Relaxed structures: P42/mnm IrO2(100) on P42/mnm GeO2(110)

4 cells of IrO2(100) on 3 of GeO2(110), with [001] along [1-10]; the film is strained by −1.5% and −3.5% in the plane and +3.5% along its normal. The learned potential PET-MAD placed the film on the substrate, for up to three pairs of terminations. DFT then relaxed up to 6 Å on each side of the interface, with the rest of the substrate held and the rest of the film rigid, and the same atoms of each slab alone.

The interface (36 Ge, 24 Ir and 120 O atoms), relaxed in r2SCAN+rVV10:
180
Lattice="0 6.2219 0 -8.6258 0 0 0 0 46.08" pbc="T T F"
O -5.753 0.003 6.531
O -2.878 0.003 6.531
O -0.003 0.003 6.531
O -7.189 1.957 7.63
O -4.314 1.957 7.63
O -1.438 1.957 7.63
O -7.19 4.259 7.62
O -4.315 4.259 7.62
O -1.44 4.259 7.62
Ge -7.191 6.22 7.606
Ge -4.315 6.22 7.606
Ge -1.44 6.22 7.606
Ge -5.752 3.109 7.916
Ge -2.877 3.109 7.916
Ge -0.002 3.109 7.916
O -5.75 6.217 8.972
O -2.875 6.217 8.972
O 0 6.217 8.972
O -5.751 3.111 9.713
O -2.876 3.111 9.713
O -0.001 3.111 9.713
Ge -5.751 6.221 10.844
Ge -2.876 6.221 10.844
Ge 0 6.221 10.844
O -7.189 1.223 10.897
O -4.313 1.223 10.897
O -1.438 1.223 10.897
O -7.188 4.997 10.902
O -4.313 4.997 10.902
O -1.438 4.997 10.902
Ge -7.188 3.11 10.952
Ge -4.313 3.11 10.952
Ge -1.438 3.11 10.952
O -5.751 3.111 12.109
O -2.875 3.111 12.109
O 0 3.111 12.109
O -5.751 0 12.8
O -2.875 0 12.8
O 0 0 12.8
Ge -7.188 0 14.01
Ge -4.313 0 14.01
Ge -1.438 0 14.01
O -7.188 1.901 14.01
O -4.313 1.901 14.01
O -1.438 1.901 14.01
Ge -5.751 3.111 14.01
Ge -2.875 3.111 14.01
Ge 0 3.111 14.01
O -7.188 4.321 14.01
O -4.313 4.321 14.01
O -1.438 4.321 14.01
O -5.751 0 15.22
O -2.875 0 15.22
O 0 0 15.22
O -5.751 3.111 15.911
O -2.875 3.111 15.911
O 0 3.111 15.911
Ge -5.751 0 17.121
Ge -2.875 0 17.121
Ge 0 0 17.121
O -7.188 1.21 17.121
O -4.313 1.21 17.121
O -1.438 1.21 17.121
Ge -7.188 3.111 17.121
Ge -4.313 3.111 17.121
Ge -1.438 3.111 17.121
O -7.188 5.012 17.121
O -4.313 5.012 17.121
O -1.438 5.012 17.121
O -5.751 3.111 18.331
O -2.875 3.111 18.331
O 0 3.111 18.331
O -5.751 0 19.022
O -2.875 0 19.022
O 0 0 19.022
O -7.176 1.888 20.235
O -1.447 1.887 20.227
O -7.174 4.33 20.235
O -4.314 4.325 20.248
O -1.447 4.333 20.23
Ge -7.188 6.22 20.19
Ge -4.309 6.221 20.187
Ge -1.439 6.221 20.198
O -4.312 1.894 20.25
Ge -8.624 3.111 20.253
Ge -5.748 3.109 20.307
Ge -2.876 3.111 20.293
O -5.739 6.219 21.405
O -2.879 6.221 21.429
O -0.002 6.221 21.419
O -8.62 3.112 22.087
O -5.738 3.11 22.23
O -2.884 3.112 22.192
Ge -8.618 0 23.241
Ge -5.748 0 23.204
Ge -2.874 6.221 23.248
O -7.173 1.166 23.399
Ge -1.411 3.11 23.4
O -7.172 5.057 23.402
O -4.32 1.173 23.463
O -1.435 1.158 23.467
Ge -7.196 3.111 23.488
O -4.322 5.049 23.466
O -1.434 5.063 23.468
Ge -4.319 3.111 23.618
O -0.03 3.108 24.482
O -2.771 3.109 24.613
O -5.809 3.111 24.713
O -7.705 1.465 26.065
O -7.706 4.747 26.068
O -3.812 1.47 26.19
O -3.814 4.736 26.193
Ir -2.926 3.103 26.83
Ir -6.93 3.106 26.854
Ir -6.987 6.218 27.028
Ir -2.87 6.215 26.987
O -1.83 1.561 27.625
O -1.831 4.645 27.626
O -6.063 1.563 27.786
O -6.065 4.649 27.787
O -8.23 3.106 28.351
O -8.253 6.216 28.449
O -3.84 3.105 28.561
O -3.862 6.215 28.616
Ir -0.588 1.562 29.165
Ir -0.588 4.649 29.165
Ir -4.862 1.559 29.29
Ir -4.863 4.651 29.291
O -1.466 3.105 30.041
O -1.478 6.217 30.041
O -5.778 3.104 30.097
O -5.794 6.216 30.085
O -7.954 1.552 30.698
O -7.955 4.657 30.698
O -3.613 1.549 30.775
O -3.612 4.662 30.775
Ir -7.056 3.105 31.559
Ir -2.71 3.105 31.571
Ir -7.058 6.215 31.555
Ir -2.711 6.216 31.573
O -6.155 1.549 32.411
O -1.842 1.549 32.411
O -6.155 4.66 32.411
O -1.842 4.66 32.411
O -8.309 3.105 33.038
O -3.997 3.105 33.038
O -8.309 6.216 33.038
O -3.997 6.216 33.038
Ir -4.881 1.554 33.882
Ir -0.568 1.554 33.882
Ir -4.881 4.665 33.882
Ir -0.568 4.665 33.882
O -5.771 3.108 34.727
O -1.458 3.108 34.727
O -5.771 6.219 34.727
O -1.458 6.219 34.727
O -7.927 1.553 35.366
O -3.614 1.553 35.366
O -7.927 4.664 35.366
O -3.614 4.664 35.366
Ir -7.03 3.109 36.215
Ir -2.717 3.109 36.215
Ir -7.03 6.22 36.215
Ir -2.717 6.22 36.215
O -6.085 1.554 37.013
O -1.772 1.554 37.013
O -6.085 4.665 37.013
O -1.772 4.665 37.013
O -8.292 3.108 37.693
O -3.979 3.108 37.693
O -8.292 6.219 37.693
O -3.979 6.219 37.693
Ir -4.918 1.553 38.543
Ir -0.605 1.553 38.543
Ir -4.918 4.664 38.543
Ir -0.605 4.664 38.543
O -5.47 3.109 39.55
O -1.157 3.109 39.55
O -5.47 6.22 39.55
O -1.157 6.22 39.55

The strained slab of P42/mnm IrO2(100) alone (24 Ir and 48 O atoms), relaxed in r2SCAN+rVV10:
72
Lattice="0 6.2219 0 -8.6258 0 0 0 0 26.88" pbc="T T F"
O -7.738 1.549 6.709
O -3.425 1.549 6.709
O -7.738 4.66 6.709
O -3.425 4.66 6.709
Ir -7.041 3.104 7.623
Ir -2.728 3.104 7.624
Ir -7.041 6.215 7.624
Ir -2.728 6.215 7.624
O -6.072 1.549 8.433
O -1.759 1.549 8.433
O -6.072 4.66 8.433
O -1.759 4.66 8.432
O -8.175 3.104 9.2
O -3.862 3.104 9.2
O -8.175 6.215 9.2
O -3.862 6.215 9.2
Ir -4.855 1.549 9.943
Ir -0.542 1.549 9.943
Ir -4.855 4.66 9.943
Ir -0.542 4.66 9.943
O -5.756 3.104 10.786
O -1.444 3.104 10.786
O -5.756 6.215 10.786
O -1.443 6.215 10.786
O -7.907 1.549 11.45
O -3.594 1.549 11.45
O -7.907 4.66 11.45
O -3.594 4.66 11.45
Ir -7.011 3.104 12.281
Ir -2.698 3.104 12.281
Ir -7.011 6.215 12.281
Ir -2.698 6.215 12.281
O -6.128 1.549 13.128
O -1.815 1.549 13.128
O -6.128 4.66 13.128
O -1.815 4.66 13.128
O -8.282 3.105 13.755
O -3.969 3.105 13.755
O -8.282 6.216 13.755
O -3.969 6.216 13.755
Ir -4.854 1.554 14.599
Ir -0.541 1.554 14.599
Ir -4.854 4.665 14.599
Ir -0.541 4.665 14.599
O -5.743 3.108 15.444
O -1.431 3.108 15.444
O -5.743 6.219 15.444
O -1.431 6.219 15.444
O -7.9 1.553 16.083
O -3.587 1.553 16.083
O -7.9 4.664 16.083
O -3.587 4.664 16.083
Ir -7.003 3.109 16.932
Ir -2.69 3.109 16.932
Ir -7.003 6.22 16.932
Ir -2.69 6.22 16.932
O -6.058 1.554 17.73
O -1.745 1.554 17.73
O -6.058 4.665 17.73
O -1.745 4.665 17.73
O -8.265 3.108 18.41
O -3.952 3.108 18.41
O -8.265 6.219 18.41
O -3.952 6.219 18.41
Ir -4.891 1.553 19.26
Ir -0.578 1.553 19.26
Ir -4.891 4.664 19.26
Ir -0.578 4.664 19.26
O -5.442 3.108 20.267
O -1.129 3.108 20.267
O -5.442 6.219 20.267
O -1.129 6.219 20.267
